Relaxed structures from a DFT study of the MnP-type NiSi(010) / 3.5 N atoms per nm² / MnP-type NiSi(010) junction

They can include metastable forms and reference structures, such as a clean host or a free molecule. Learned potentials proposed many of the starting structures, and made any amorphous part.

The stack (2 N, 56 Ni and 56 Si atoms), relaxed in r2SCAN under constraints:
114
Lattice="7.5598 0 0 0.6486 7.5319 0 0 0 36" pbc="T T F"
Si 1.579 0.156 6.5
Si 6.043 0.783 6.5
Ni 2.607 2.285 6.5
Ni 0.377 3.708 6.5
Si 5.684 3.922 6.5
Si 2.587 4.549 6.5
Ni 6.711 6.051 6.5
Ni 4.482 7.474 6.5
Ni 0 0 8.172
Si 4.124 1.502 8.172
Si 1.027 2.13 8.172
Ni 6.333 2.343 8.172
Ni 4.104 3.766 8.172
Si 0.668 5.268 8.172
Si 5.132 5.896 8.172
Ni 2.878 6.109 8.172
Si 1.579 0.156 9.844
Si 6.043 0.783 9.844
Ni 2.607 2.285 9.844
Ni 0.377 3.708 9.844
Si 5.684 3.922 9.844
Si 2.587 4.549 9.844
Ni 6.711 6.051 9.844
Ni 4.482 7.474 9.844
Ni 7.554 0.002 11.515
Si 4.126 1.503 11.512
Si 1.034 2.113 11.515
Ni 6.336 2.339 11.513
Ni 4.103 3.761 11.498
Si 0.655 5.272 11.515
Si 5.133 5.897 11.521
Ni 2.868 6.114 11.516
Si 2.565 4.533 13.145
Si 1.564 0.166 13.207
Si 6.055 0.765 13.195
Ni 2.602 2.276 13.193
Ni 0.375 3.686 13.166
Si 5.676 3.923 13.171
Ni 6.709 6.042 13.21
Ni 4.476 7.475 13.161
Ni 6.341 2.349 14.811
Ni 4.063 3.768 14.801
Si 0.687 5.226 14.845
Si 5.071 5.886 14.85
Ni 2.861 6.087 14.78
Si 4.122 1.499 14.861
Si 1.04 2.109 14.913
Ni 0.086 0.004 14.957
Ni 6.749 6.01 16.305
Si 6.057 0.783 16.427
Ni 2.625 2.328 16.538
Si 5.556 3.787 16.484
Si 2.505 4.525 16.5
Ni 4.45 7.478 16.492
Ni 7.871 3.65 16.559
Si 2.196 7.49 16.823
N 2.124 5.867 17.677
Si 4.041 1.435 18.3
Si 1.096 2.386 18.314
Ni 6.24 2.38 18.338
Ni 5.931 4.925 18.299
Si 0.48 5.493 18.299
Ni 6.225 7.322 18.32
N 1.074 0.649 18.401
Ni 3.952 3.653 18.359
Si 3.936 6.046 18.372
Si 1.656 0.282 20.027
Ni 0.482 3.761 20.016
Ni 4.502 7.454 20.144
Si 6.104 0.789 20.201
Ni 2.738 2.301 20.171
Si 5.678 3.814 20.169
Si 2.751 4.49 20.171
Ni 6.858 6.022 20.285
Ni 0.129 0.041 21.734
Si 1.124 2.169 21.748
Ni 2.941 6.127 21.746
Si 4.221 1.483 21.803
Ni 6.437 2.355 21.812
Si 0.79 5.27 21.768
Si 5.188 5.867 21.79
Ni 4.184 3.749 21.878
Si 1.666 0.164 23.446
Ni 6.811 6.048 23.438
Si 6.146 0.776 23.461
Ni 2.698 2.287 23.457
Ni 0.485 3.708 23.455
Si 5.796 3.927 23.485
Si 2.669 4.574 23.458
Ni 4.569 7.462 23.467
Ni 0.095 0 25.128
Si 4.219 1.502 25.128
Si 1.122 2.129 25.128
Ni 6.428 2.343 25.128
Ni 4.199 3.765 25.128
Si 0.763 5.268 25.128
Si 5.227 5.895 25.128
Ni 2.973 6.109 25.128
Si 1.674 0.155 26.8
Si 6.138 0.783 26.8
Ni 2.702 2.285 26.8
Ni 0.472 3.708 26.8
Si 5.779 3.921 26.8
Si 2.682 4.548 26.8
Ni 6.806 6.051 26.8
Ni 4.577 7.474 26.8
Ni 0.095 0 28.472
Si 4.219 1.502 28.472
Si 1.122 2.129 28.472
Ni 6.428 2.343 28.472
Ni 4.199 3.765 28.472
Si 0.763 5.268 28.472
Si 5.227 5.895 28.472
Ni 2.973 6.109 28.472

The stack (2 N, 54 Ni and 54 Si atoms), relaxed in r2SCAN under constraints:
110
Lattice="7.5598 0 0 0.6486 7.5319 0 0 0 36" pbc="T T F"
Si 1.579 0.156 6.5
Si 6.043 0.783 6.5
Ni 2.607 2.285 6.5
Ni 0.377 3.708 6.5
Si 5.684 3.922 6.5
Si 2.587 4.549 6.5
Ni 6.711 6.051 6.5
Ni 4.482 7.474 6.5
Ni 0 0 8.172
Si 4.124 1.502 8.172
Si 1.027 2.13 8.172
Ni 6.333 2.343 8.172
Ni 4.104 3.766 8.172
Si 0.668 5.268 8.172
Si 5.132 5.896 8.172
Ni 2.878 6.109 8.172
Si 1.579 0.156 9.844
Si 6.043 0.783 9.844
Ni 2.607 2.285 9.844
Ni 0.377 3.708 9.844
Si 5.684 3.922 9.844
Si 2.587 4.549 9.844
Ni 6.711 6.051 9.844
Ni 4.482 7.474 9.844
Ni 7.555 0.004 11.505
Si 4.136 1.489 11.52
Si 1.016 2.126 11.5
Ni 6.329 2.348 11.506
Ni 4.109 3.76 11.507
Si 0.665 5.265 11.517
Si 5.126 5.892 11.513
Ni 2.875 6.109 11.516
Ni 2.6 2.257 13.139
Ni 6.714 6.063 13.148
Si 1.582 0.169 13.174
Si 6.046 0.808 13.202
Ni 0.375 3.698 13.184
Si 5.69 3.897 13.207
Si 2.591 4.518 13.158
Ni 4.505 7.471 13.202
Ni 7.554 0.03 14.84
Si 1.02 2.105 14.833
Ni 4.071 3.769 14.772
Si 0.699 5.329 14.781
Si 5.131 5.783 14.814
Ni 2.875 6.115 14.76
Si 4.119 1.523 14.875
Ni 6.309 2.349 14.936
Ni 0.485 3.761 16.301
Si 5.891 0.645 16.416
Ni 2.628 2.257 16.352
Si 2.625 4.511 16.433
Ni 6.712 6.013 16.414
Ni 4.446 7.317 16.397
Si 1.594 0.268 16.524
Si 6.275 3.038 17.25
Si 5.047 5.699 17.943
N 6.237 1.432 17.971
Si 0.677 5.162 18.024
Ni 2.829 6.118 18.044
Ni 0.645 7.397 18.048
N 5.101 3.921 18.139
Si 1.592 0.295 19.546
Si 5.893 0.799 19.579
Ni 6.66 6.059 19.649
Ni 4.453 7.378 19.601
Si 2.546 4.542 19.684
Ni 2.59 2.298 19.752
Ni 0.367 3.764 19.782
Si 5.684 3.949 19.793
Ni 7.509 0.057 21.207
Si 4.076 1.498 21.215
Si 0.977 2.124 21.248
Ni 6.282 2.327 21.241
Ni 4.059 3.781 21.332
Si 0.65 5.349 21.302
Si 5.062 5.912 21.285
Ni 2.814 6.162 21.312
Si 1.515 0.184 22.926
Si 6 0.8 22.928
Ni 2.564 2.289 22.926
Ni 0.34 3.719 22.917
Si 5.652 3.932 22.95
Si 2.536 4.562 22.947
Ni 6.668 6.072 22.936
Ni 4.438 7.494 22.927
Ni 7.516 0.015 24.601
Si 4.08 1.517 24.601
Si 0.983 2.144 24.601
Ni 6.29 2.358 24.601
Ni 4.06 3.781 24.601
Si 0.624 5.283 24.601
Si 5.088 5.91 24.601
Ni 2.834 6.124 24.601
Si 1.535 0.17 26.273
Si 5.999 0.798 26.273
Ni 2.563 2.3 26.273
Ni 0.334 3.723 26.273
Si 5.64 3.936 26.273
Si 2.543 4.564 26.273
Ni 6.667 6.066 26.273
Ni 4.438 7.489 26.273
Ni 7.516 0.015 27.945
Si 4.08 1.517 27.945
Si 0.983 2.144 27.945
Ni 6.29 2.358 27.945
Ni 4.06 3.781 27.945
Si 0.624 5.283 27.945
Si 5.088 5.91 27.945
Ni 2.834 6.124 27.945

The stack (2 N, 57 Ni and 57 Si atoms), relaxed in r2SCAN under constraints:
116
Lattice="7.5598 0 0 0.6486 7.5319 0 0 0 36" pbc="T T F"
Si 1.579 0.156 6.5
Si 6.043 0.783 6.5
Ni 2.607 2.285 6.5
Ni 0.377 3.708 6.5
Si 5.684 3.922 6.5
Si 2.587 4.549 6.5
Ni 6.711 6.051 6.5
Ni 4.482 7.474 6.5
Ni 0 0 8.172
Si 4.124 1.502 8.172
Si 1.027 2.13 8.172
Ni 6.333 2.343 8.172
Ni 4.104 3.766 8.172
Si 0.668 5.268 8.172
Si 5.132 5.896 8.172
Ni 2.878 6.109 8.172
Si 1.579 0.156 9.844
Si 6.043 0.783 9.844
Ni 2.607 2.285 9.844
Ni 0.377 3.708 9.844
Si 5.684 3.922 9.844
Si 2.587 4.549 9.844
Ni 6.711 6.051 9.844
Ni 4.482 7.474 9.844
Si 4.117 1.505 11.512
Si 1.036 2.124 11.514
Ni 6.329 2.341 11.52
Ni 4.098 3.766 11.499
Si 0.666 5.27 11.512
Si 5.132 5.896 11.52
Ni 2.878 6.116 11.509
Ni 8.205 7.531 11.513
Si 1.591 0.18 13.168
Si 6.031 0.762 13.165
Ni 2.604 2.277 13.204
Ni 0.384 3.695 13.154
Si 5.661 3.918 13.176
Si 2.585 4.548 13.167
Ni 6.709 6.034 13.201
Ni 4.484 7.488 13.188
Ni 6.355 2.346 14.769
Si 0.735 5.254 14.827
Si 5.054 5.872 14.804
Ni 2.862 6.144 14.843
Ni 0.701 7.524 14.833
Ni 4.033 3.744 14.866
Si 4.04 1.478 14.966
Si 1.056 2.142 14.952
Si 6.041 0.699 16.245
Si 5.698 3.91 16.337
Ni 6.667 5.976 16.334
Ni 0.389 3.788 16.48
Si 1.581 0.098 16.633
Ni 2.599 2.21 16.633
Si 2.599 4.52 16.571
Ni 4.55 7.348 16.68
N 6.423 1.312 17.839
N 5.309 3.734 18.112
Si 0.557 5.587 18.085
Si 5.05 5.54 18.34
Ni 2.847 6.068 18.251
Si 6.941 2.906 18.369
Ni 0.248 0.175 18.611
Si 5.016 0.521 18.596
Ni 1.727 3.745 18.696
Si 2.029 1.47 18.795
Ni 3.964 2.525 19.015
Ni 6.634 6.285 19.81
Ni 0.337 2.439 20.42
Si 3.241 4.22 20.405
Ni 5.675 3.951 20.531
Si 0.449 4.636 20.469
Si 3.742 0.982 20.648
Ni 4.37 6.196 20.554
Ni 1.647 0.137 20.652
Si 7.009 0.448 20.81
Si 6.297 2.396 22.14
Ni 5.261 0.188 22.245
Si 1.84 1.727 22.235
Ni 4.036 2.607 22.184
Ni 1.782 3.96 22.232
Si 5.887 5.451 22.179
Si 2.835 6.038 22.199
Ni 0.577 6.249 22.185
Ni 1.544 0.132 23.871
Si 6.855 0.344 23.879
Si 3.751 0.997 23.857
Ni 0.301 2.473 23.886
Ni 5.637 3.893 23.863
Si 3.383 4.119 23.892
Si 7.82 4.741 23.879
Ni 4.407 6.243 23.866
Ni 5.254 0.192 25.542
Si 1.817 1.694 25.542
Si 6.281 2.322 25.542
Ni 4.027 2.535 25.542
Ni 1.798 3.958 25.542
Si 5.922 5.46 25.542
Si 2.825 6.088 25.542
Ni 0.572 6.301 25.542
Ni 1.527 0.134 27.214
Si 6.833 0.348 27.214
Si 3.737 0.975 27.214
Ni 0.3 2.477 27.214
Ni 5.631 3.9 27.214
Si 3.377 4.114 27.214
Si 7.841 4.741 27.214
Ni 4.405 6.243 27.214
Ni 5.254 0.192 28.886
Si 1.817 1.694 28.886
Si 6.281 2.322 28.886
Ni 4.027 2.535 28.886
Ni 1.798 3.958 28.886
Si 5.922 5.46 28.886
Si 2.825 6.088 28.886
Ni 0.572 6.301 28.886

The stack (2 N, 56 Ni and 56 Si atoms), relaxed in r2SCAN under constraints:
114
Lattice="7.5598 0 0 0.6486 7.5319 0 0 0 36" pbc="T T F"
Si 1.579 0.156 6.5
Si 6.043 0.783 6.5
Ni 2.607 2.285 6.5
Ni 0.377 3.708 6.5
Si 5.684 3.922 6.5
Si 2.587 4.549 6.5
Ni 6.711 6.051 6.5
Ni 4.482 7.474 6.5
Ni 0 0 8.172
Si 4.124 1.502 8.172
Si 1.027 2.13 8.172
Ni 6.333 2.343 8.172
Ni 4.104 3.766 8.172
Si 0.668 5.268 8.172
Si 5.132 5.896 8.172
Ni 2.878 6.109 8.172
Si 1.579 0.156 9.844
Si 6.043 0.783 9.844
Ni 2.607 2.285 9.844
Ni 0.377 3.708 9.844
Si 5.684 3.922 9.844
Si 2.587 4.549 9.844
Ni 6.711 6.051 9.844
Ni 4.482 7.474 9.844
Ni 7.559 0.005 11.518
Si 4.125 1.503 11.524
Si 1.035 2.112 11.51
Ni 6.344 2.338 11.5
Ni 4.104 3.769 11.528
Si 0.666 5.278 11.502
Si 5.131 5.909 11.511
Ni 2.869 6.123 11.51
Si 5.734 3.94 13.125
Si 2.535 4.554 13.146
Si 1.549 0.155 13.232
Si 6.079 0.783 13.207
Ni 2.583 2.27 13.193
Ni 0.386 3.698 13.164
Ni 6.726 6.062 13.183
Ni 4.483 7.474 13.178
Ni 4.112 3.768 14.623
Si 4.171 1.507 14.819
Si 5.139 5.88 14.849
Ni 2.881 6.084 14.814
Si 0.993 2.127 14.874
Ni 6.323 2.376 14.86
Si 0.63 5.264 14.868
Ni 0.03 0.013 15.017
Ni 2.618 2.35 16.355
Ni 4.562 7.466 16.386
Si 5.638 3.931 16.522
Si 2.601 4.573 16.475
Si 6.028 0.94 16.645
Ni 0.327 3.696 16.576
Ni 6.681 6.033 16.582
Si 2.261 7.259 16.767
N 4.013 3.817 17.253
N 2.133 5.686 17.754
Ni 2.815 0.886 18.337
Si 1.091 2.266 18.328
Si 0.5 5.26 18.319
Ni 7.264 0.142 18.395
Si 5.512 6.84 18.396
Ni 6.434 2.506 18.492
Si 4.204 2.682 18.569
Ni 3.4 6.122 19.073
Ni 0.525 3.792 20.12
Si 1.68 0.243 20.242
Si 6.192 0.93 20.247
Si 5.828 3.966 20.213
Ni 6.849 6.097 20.175
Ni 2.717 2.35 20.276
Ni 4.057 0.029 20.415
Si 2.709 4.522 20.37
Ni 0.124 0.072 21.903
Si 4.309 1.616 21.933
Si 1.168 2.193 21.906
Ni 6.508 2.457 21.944
Ni 4.276 3.837 21.945
Si 0.773 5.33 21.865
Si 5.292 5.941 21.888
Ni 3.008 6.181 21.886
Ni 3.99 0.014 23.554
Si 1.73 0.225 23.569
Si 6.198 0.857 23.583
Ni 2.76 2.361 23.593
Ni 0.539 3.782 23.577
Si 5.852 4.009 23.605
Si 2.725 4.632 23.566
Ni 6.868 6.122 23.574
Ni 0.152 0.075 25.244
Si 4.276 1.577 25.244
Si 1.179 2.204 25.244
Ni 6.485 2.418 25.244
Ni 4.256 3.84 25.244
Si 0.82 5.343 25.244
Si 5.284 5.97 25.244
Ni 3.03 6.184 25.244
Ni 3.985 0.017 26.916
Si 1.731 0.23 26.916
Si 6.195 0.857 26.916
Ni 2.759 2.36 26.916
Ni 0.529 3.783 26.916
Si 5.836 3.996 26.916
Si 2.739 4.623 26.916
Ni 6.863 6.126 26.916
Ni 0.152 0.075 28.588
Si 4.276 1.577 28.588
Si 1.179 2.204 28.588
Ni 6.485 2.418 28.588
Ni 4.256 3.84 28.588
Si 0.82 5.343 28.588
Si 5.284 5.97 28.588
Ni 3.03 6.184 28.588

One of the parted halves (2 N, 28 Ni and 28 Si atoms), relaxed in r2SCAN with the first 24 atoms held:
58
Lattice="7.5598 0 0 0.6486 7.5319 0 0 0 36" pbc="T T F"
Ni 0.169 0.058 25.085
Si 4.293 1.56 25.085
Si 1.197 2.188 25.085
Ni 6.503 2.401 25.085
Ni 4.273 3.824 25.085
Si 0.837 5.326 25.085
Si 5.301 5.954 25.085
Ni 3.047 6.167 25.085
Ni 4.002 0 26.757
Si 1.749 0.214 26.757
Si 6.212 0.841 26.757
Ni 2.776 2.343 26.757
Ni 0.547 3.766 26.757
Si 5.853 3.98 26.757
Si 2.757 4.607 26.757
Ni 6.88 6.109 26.757
Ni 0.169 0.058 28.429
Si 4.293 1.56 28.429
Si 1.197 2.188 28.429
Ni 6.503 2.401 28.429
Ni 4.273 3.824 28.429
Si 0.837 5.326 28.429
Si 5.301 5.954 28.429
Ni 3.047 6.167 28.429
N 7.132 6.144 17.887
N 4.544 7.38 17.987
Si 5.433 5.901 18.142
Si 4.333 1.513 18.397
Si 0.947 5.273 18.408
Ni 0.079 0.103 18.539
Si 1.081 2.107 18.48
Ni 4.342 3.915 18.546
Ni 2.981 6.21 18.512
Ni 6.411 2.402 18.616
Ni 2.774 2.334 19.999
Ni 3.999 0.003 20.143
Si 1.7 0.216 20.091
Ni 0.568 3.774 20.081
Si 5.882 4.008 20.117
Si 2.787 4.613 20.067
Ni 6.879 6.086 20.132
Si 6.203 0.832 20.16
Si 4.273 1.561 21.748
Si 1.212 2.19 21.723
Si 0.85 5.339 21.744
Si 5.299 5.961 21.74
Ni 0.171 0.066 21.812
Ni 6.501 2.406 21.795
Ni 4.276 3.821 21.751
Ni 3.042 6.169 21.761
Si 1.764 0.222 23.434
Si 6.19 0.833 23.432
Ni 2.78 2.343 23.412
Ni 0.555 3.766 23.405
Si 5.853 3.993 23.423
Si 2.754 4.608 23.415
Ni 6.883 6.104 23.433
Ni 4.655 7.523 23.433

One of the parted halves (1 N, 28 Ni and 28 Si atoms), relaxed in r2SCAN with the first 24 atoms held:
57
Lattice="7.5598 0 0 0.6486 7.5319 0 0 0 36" pbc="T T F"
Ni 0.169 0.058 25.085
Si 4.293 1.56 25.085
Si 1.197 2.188 25.085
Ni 6.503 2.401 25.085
Ni 4.273 3.824 25.085
Si 0.837 5.326 25.085
Si 5.301 5.954 25.085
Ni 3.047 6.167 25.085
Ni 4.002 0 26.757
Si 1.749 0.214 26.757
Si 6.212 0.841 26.757
Ni 2.776 2.343 26.757
Ni 0.547 3.766 26.757
Si 5.853 3.98 26.757
Si 2.757 4.607 26.757
Ni 6.88 6.109 26.757
Ni 0.169 0.058 28.429
Si 4.293 1.56 28.429
Si 1.197 2.188 28.429
Ni 6.503 2.401 28.429
Ni 4.273 3.824 28.429
Si 0.837 5.326 28.429
Si 5.301 5.954 28.429
Ni 3.047 6.167 28.429
N 0.473 3.639 17.967
Si 4.381 1.622 18.449
Si 1.282 2.157 18.352
Si 0.894 5.296 18.41
Ni 6.48 2.486 18.524
Si 5.207 5.877 18.453
Ni 0.217 0.126 18.552
Ni 4.227 3.852 18.567
Ni 2.983 6.162 18.598
Si 6.221 0.868 20.038
Ni 6.866 6.11 19.997
Ni 4.026 0.018 20.08
Si 1.786 0.214 20.114
Ni 2.779 2.327 20.1
Si 5.826 3.979 20.121
Si 2.762 4.581 20.13
Ni 0.549 3.783 20.171
Ni 0.162 0.062 21.731
Si 4.316 1.567 21.747
Si 1.186 2.186 21.739
Si 0.827 5.341 21.749
Si 5.318 5.963 21.725
Ni 6.497 2.405 21.78
Ni 4.272 3.831 21.822
Ni 3.053 6.166 21.794
Si 1.742 0.22 23.415
Si 6.211 0.837 23.422
Ni 2.773 2.333 23.414
Ni 0.553 3.76 23.434
Si 5.871 3.994 23.439
Si 2.733 4.6 23.435
Ni 6.886 6.11 23.415
Ni 4.656 7.529 23.41

One of the parted halves (2 N, 28 Ni and 28 Si atoms), relaxed in r2SCAN with the first 24 atoms held:
58
Lattice="7.5598 0 0 0.6486 7.5319 0 0 0 36" pbc="T T F"
Ni 0.169 0.058 25.085
Si 4.293 1.56 25.085
Si 1.197 2.188 25.085
Ni 6.503 2.401 25.085
Ni 4.273 3.824 25.085
Si 0.837 5.326 25.085
Si 5.301 5.954 25.085
Ni 3.047 6.167 25.085
Ni 4.002 0 26.757
Si 1.749 0.214 26.757
Si 6.212 0.841 26.757
Ni 2.776 2.343 26.757
Ni 0.547 3.766 26.757
Si 5.853 3.98 26.757
Si 2.757 4.607 26.757
Ni 6.88 6.109 26.757
Ni 0.169 0.058 28.429
Si 4.293 1.56 28.429
Si 1.197 2.188 28.429
Ni 6.503 2.401 28.429
Ni 4.273 3.824 28.429
Si 0.837 5.326 28.429
Si 5.301 5.954 28.429
Ni 3.047 6.167 28.429
N 7.129 6.143 17.889
N 4.54 7.377 17.986
Si 5.429 5.898 18.14
Si 4.331 1.509 18.397
Si 0.944 5.271 18.409
Ni 0.078 0.101 18.538
Si 1.079 2.105 18.481
Ni 4.338 3.912 18.546
Ni 2.979 6.207 18.511
Ni 6.409 2.399 18.615
Ni 2.772 2.331 19.999
Ni 3.997 0.001 20.144
Si 1.699 0.214 20.091
Ni 0.565 3.772 20.081
Si 5.879 4.006 20.115
Si 2.786 4.611 20.067
Ni 6.877 6.084 20.13
Si 6.201 0.83 20.16
Si 4.272 1.56 21.747
Si 1.21 2.189 21.724
Si 0.849 5.337 21.742
Si 5.298 5.959 21.74
Ni 0.169 0.064 21.811
Ni 6.499 2.405 21.795
Ni 4.275 3.819 21.751
Ni 3.041 6.167 21.761
Si 1.763 0.221 23.433
Si 6.189 0.832 23.432
Ni 2.78 2.343 23.411
Ni 0.555 3.765 23.404
Si 5.852 3.992 23.422
Si 2.753 4.607 23.415
Ni 6.882 6.103 23.433
Ni 4.655 7.522 23.433

One of the parted halves (2 N, 28 Ni and 28 Si atoms), relaxed in r2SCAN with the first 24 atoms held:
58
Lattice="7.5598 0 0 0.6486 7.5319 0 0 0 36" pbc="T T F"
Si 1.579 0.156 6.5
Si 6.043 0.783 6.5
Ni 2.607 2.285 6.5
Ni 0.377 3.708 6.5
Si 5.684 3.922 6.5
Si 2.587 4.549 6.5
Ni 6.711 6.051 6.5
Ni 4.482 7.474 6.5
Ni 0 0 8.172
Si 4.124 1.502 8.172
Si 1.027 2.13 8.172
Ni 6.333 2.343 8.172
Ni 4.104 3.766 8.172
Si 0.668 5.268 8.172
Si 5.132 5.896 8.172
Ni 2.878 6.109 8.172
Si 1.579 0.156 9.844
Si 6.043 0.783 9.844
Ni 2.607 2.285 9.844
Ni 0.377 3.708 9.844
Si 5.684 3.922 9.844
Si 2.587 4.549 9.844
Ni 6.711 6.051 9.844
Ni 4.482 7.474 9.844
Ni 7.557 0.006 11.497
Si 4.126 1.502 11.515
Si 1.027 2.117 11.507
Ni 6.324 2.344 11.525
Ni 4.1 3.767 11.518
Si 0.69 5.277 11.498
Si 5.117 5.889 11.496
Ni 2.873 6.119 11.496
Ni 0.379 3.704 13.135
Ni 6.709 6.045 13.119
Si 1.58 0.15 13.19
Si 6.03 0.772 13.187
Ni 2.603 2.29 13.179
Si 5.667 3.92 13.206
Si 2.607 4.549 13.182
Ni 4.486 7.474 13.169
Ni 7.56 0.025 14.8
Si 0.998 2.103 14.814
Ni 6.312 2.338 14.849
Si 0.677 5.279 14.77
Si 5.178 5.896 14.839
Ni 2.88 6.109 14.787
Si 4.091 1.498 14.863
Ni 4.105 3.778 14.932
Ni 0.469 3.709 16.315
Ni 2.539 2.198 16.385
Ni 6.8 6.007 16.391
Ni 4.546 7.433 16.42
Si 5.931 0.838 16.521
Si 5.799 4.004 16.45
Si 2.546 4.601 16.534
Si 1.447 0.214 16.792
N 2.986 6.266 16.943
N 7.956 7.498 17.04

One of the parted halves (28 Ni and 28 Si atoms), relaxed in r2SCAN with the first 24 atoms held:
56
Lattice="7.5598 0 0 0.6486 7.5319 0 0 0 36" pbc="T T F"
Ni 0.169 0.058 25.085
Si 4.293 1.56 25.085
Si 1.197 2.188 25.085
Ni 6.503 2.401 25.085
Ni 4.273 3.824 25.085
Si 0.837 5.326 25.085
Si 5.301 5.954 25.085
Ni 3.047 6.167 25.085
Ni 4.002 0 26.757
Si 1.749 0.214 26.757
Si 6.212 0.841 26.757
Ni 2.776 2.343 26.757
Ni 0.547 3.766 26.757
Si 5.853 3.98 26.757
Si 2.757 4.607 26.757
Ni 6.88 6.109 26.757
Ni 0.169 0.058 28.429
Si 4.293 1.56 28.429
Si 1.197 2.188 28.429
Ni 6.503 2.401 28.429
Ni 4.273 3.824 28.429
Si 0.837 5.326 28.429
Si 5.301 5.954 28.429
Ni 3.047 6.167 28.429
Si 4.367 1.6 18.477
Si 1.148 2.115 18.476
Si 0.911 5.365 18.475
Si 5.254 5.882 18.474
Ni 0.154 0.078 18.557
Ni 6.482 2.416 18.558
Ni 4.258 3.844 18.557
Ni 3.026 6.181 18.556
Ni 4.009 0.008 20.09
Si 1.759 0.202 20.084
Si 6.22 0.827 20.085
Ni 2.763 2.336 20.088
Ni 0.554 3.775 20.09
Si 5.864 3.969 20.085
Si 2.765 4.594 20.085
Ni 6.868 6.101 20.089
Si 4.3 1.562 21.741
Si 1.191 2.18 21.741
Si 0.845 5.328 21.742
Si 5.296 5.945 21.741
Ni 0.167 0.057 21.78
Ni 6.501 2.402 21.781
Ni 4.272 3.822 21.78
Ni 3.046 6.168 21.781
Si 1.755 0.222 23.428
Si 6.202 0.835 23.428
Ni 2.779 2.336 23.416
Ni 0.553 3.76 23.416
Si 5.859 3.987 23.428
Si 2.746 4.6 23.428
Ni 6.883 6.102 23.416
Ni 4.658 7.526 23.416

One of the parted halves (1 N, 28 Ni and 28 Si atoms), relaxed in r2SCAN with the first 24 atoms held:
57
Lattice="7.5598 0 0 0.6486 7.5319 0 0 0 36" pbc="T T F"
Si 1.579 0.156 6.5
Si 6.043 0.783 6.5
Ni 2.607 2.285 6.5
Ni 0.377 3.708 6.5
Si 5.684 3.922 6.5
Si 2.587 4.549 6.5
Ni 6.711 6.051 6.5
Ni 4.482 7.474 6.5
Ni 0 0 8.172
Si 4.124 1.502 8.172
Si 1.027 2.13 8.172
Ni 6.333 2.343 8.172
Ni 4.104 3.766 8.172
Si 0.668 5.268 8.172
Si 5.132 5.896 8.172
Ni 2.878 6.109 8.172
Si 1.579 0.156 9.844
Si 6.043 0.783 9.844
Ni 2.607 2.285 9.844
Ni 0.377 3.708 9.844
Si 5.684 3.922 9.844
Si 2.587 4.549 9.844
Ni 6.711 6.051 9.844
Ni 4.482 7.474 9.844
Ni 7.557 0.004 11.518
Si 4.139 1.517 11.492
Si 1.022 2.128 11.506
Ni 6.333 2.35 11.514
Ni 4.099 3.771 11.496
Si 0.674 5.26 11.516
Si 5.122 5.872 11.493
Ni 2.866 6.107 11.514
Ni 6.708 6.055 13.136
Ni 4.486 7.468 13.108
Si 1.585 0.175 13.182
Si 6.05 0.798 13.203
Ni 2.607 2.279 13.151
Ni 0.38 3.695 13.197
Si 5.697 3.906 13.182
Si 2.583 4.537 13.189
Ni 0.016 0.016 14.848
Si 4.117 1.47 14.809
Ni 4.12 3.762 14.758
Si 0.668 5.3 14.815
Si 5.103 5.899 14.798
Ni 2.858 6.111 14.83
Si 1.052 2.131 14.893
Ni 6.33 2.324 14.934
Ni 6.696 5.982 16.332
Ni 2.685 2.249 16.406
Ni 0.448 3.746 16.379
Ni 4.503 7.419 16.364
Si 1.643 0.232 16.482
Si 5.956 0.689 16.476
Si 5.657 3.973 16.519
Si 2.563 4.632 16.579
N 3.969 3.697 16.96

One of the parted halves (1 N, 28 Ni and 28 Si atoms), relaxed in r2SCAN with the first 24 atoms held:
57
Lattice="7.5598 0 0 0.6486 7.5319 0 0 0 36" pbc="T T F"
Ni 0.169 0.058 25.085
Si 4.293 1.56 25.085
Si 1.197 2.188 25.085
Ni 6.503 2.401 25.085
Ni 4.273 3.824 25.085
Si 0.837 5.326 25.085
Si 5.301 5.954 25.085
Ni 3.047 6.167 25.085
Ni 4.002 0 26.757
Si 1.749 0.214 26.757
Si 6.212 0.841 26.757
Ni 2.776 2.343 26.757
Ni 0.547 3.766 26.757
Si 5.853 3.98 26.757
Si 2.757 4.607 26.757
Ni 6.88 6.109 26.757
Ni 0.169 0.058 28.429
Si 4.293 1.56 28.429
Si 1.197 2.188 28.429
Ni 6.503 2.401 28.429
Ni 4.273 3.824 28.429
Si 0.837 5.326 28.429
Si 5.301 5.954 28.429
Ni 3.047 6.167 28.429
N 4.577 7.405 17.966
Si 4.348 1.53 18.411
Si 0.926 5.387 18.449
Si 5.387 5.923 18.35
Si 1.102 2.11 18.454
Ni 3.025 6.252 18.521
Ni 0.123 0.086 18.567
Ni 6.438 2.396 18.598
Ni 4.323 3.893 18.552
Ni 2.762 2.344 19.997
Si 2.767 4.635 20.037
Si 1.722 0.211 20.121
Si 6.217 0.815 20.13
Ni 0.571 3.783 20.08
Si 5.891 3.98 20.115
Ni 6.883 6.093 20.1
Ni 4.005 0.017 20.172
Si 1.215 2.197 21.725
Ni 4.266 3.827 21.732
Si 0.86 5.332 21.747
Si 5.29 5.951 21.74
Ni 0.169 0.065 21.822
Si 4.284 1.575 21.75
Ni 6.509 2.399 21.794
Ni 3.042 6.17 21.78
Si 1.767 0.227 23.439
Si 6.189 0.834 23.435
Ni 2.782 2.344 23.415
Ni 0.552 3.763 23.41
Si 5.847 3.985 23.415
Si 2.755 4.603 23.423
Ni 6.877 6.098 23.414
Ni 4.657 7.525 23.434
